Relaxed structures: P63/mmc Ti2InN(0001) on Fm-3m Cu(111)

3 cells of Ti2InN(0001) on 4 of Cu(111), with [01-10] along [10-1]; the film is strained by −4.9% and −4.9% in the plane and +3.3% along its normal. The learned potential PET-MAD placed the film on the substrate, for up to three pairs of terminations. DFT then relaxed up to 6 Å on each side of the interface, with the rest of the substrate held and the rest of the film rigid, and the same atoms of each slab alone.

The interface (24 Cu, 6 In, 6 N and 12 Ti atoms), relaxed in r2SCAN+rVV10:
48
Lattice="5.0479 0 0 -2.5239 4.3716 0 0 0 38.4" pbc="T T F"
Cu 1.262 0.724 7.003
Cu 3.787 0.724 7.003
Cu 0.001 2.909 7.003
Cu 2.525 2.909 7.003
Cu 0 1.452 9.03
Cu 2.524 1.452 9.03
Cu -1.262 3.638 9.03
Cu 1.262 3.638 9.03
Cu 0.005 0.002 11.063
Cu 2.529 0.002 11.063
Cu -1.257 2.188 11.063
Cu 1.267 2.188 11.063
Cu 1.282 0.723 13.107
Cu 3.801 0.731 13.109
Cu 0.01 2.909 13.114
Cu 2.529 2.915 13.107
Cu 0.052 1.44 15.165
Cu 2.549 1.459 15.163
Cu -1.267 3.616 15.163
Cu 1.265 3.665 15.166
Cu 2.391 0.015 17.215
Cu -1.154 2.064 17.23
Cu 1.357 2.296 17.232
Cu 2.53 4.354 17.288
Ti 0.789 1.409 19.491
Ti 3.31 2.915 19.485
Ti 0.839 4.347 19.484
N 2.49 1.436 20.644
N -0.035 2.895 20.644
N 2.489 4.351 20.701
Ti 4.167 1.452 21.833
Ti 1.643 2.885 21.832
Ti -0.861 4.354 21.832
In 0.808 1.441 24.268
In 3.332 2.898 24.268
In 0.808 4.356 24.268
Ti 4.172 1.436 26.664
Ti 1.649 2.893 26.664
Ti -0.876 4.351 26.664
N 2.491 1.435 27.846
N -0.033 2.892 27.846
N 2.491 4.349 27.846
Ti 0.81 1.434 29.007
Ti 3.334 2.891 29.007
Ti 0.81 4.348 29.007
In 4.181 1.426 31.498
In 1.657 2.884 31.498
In -0.867 4.341 31.498

The strained slab of P63/mmc Ti2InN(0001) alone (6 In, 6 N and 12 Ti atoms), relaxed in r2SCAN+rVV10:
24
Lattice="5.0479 0 0 -2.5239 4.3716 0 0 0 25.6" pbc="T T F"
Ti 0.802 1.446 6.798
Ti 3.326 2.903 6.798
Ti 0.802 4.36 6.798
N 2.482 1.442 7.959
N -0.042 2.899 7.958
N 2.482 4.357 7.958
Ti 4.164 1.441 9.13
Ti 1.64 2.898 9.13
Ti -0.884 4.356 9.13
In 0.801 1.448 11.565
In 3.325 2.905 11.565
In 0.801 4.362 11.565
Ti 4.165 1.443 13.961
Ti 1.641 2.9 13.961
Ti -0.883 4.357 13.961
N 2.483 1.442 15.142
N -0.041 2.899 15.142
N 2.483 4.356 15.142
Ti 0.803 1.44 16.303
Ti 3.327 2.898 16.303
Ti 0.803 4.355 16.303
In 4.174 1.433 18.795
In 1.65 2.891 18.795
In -0.874 4.348 18.795
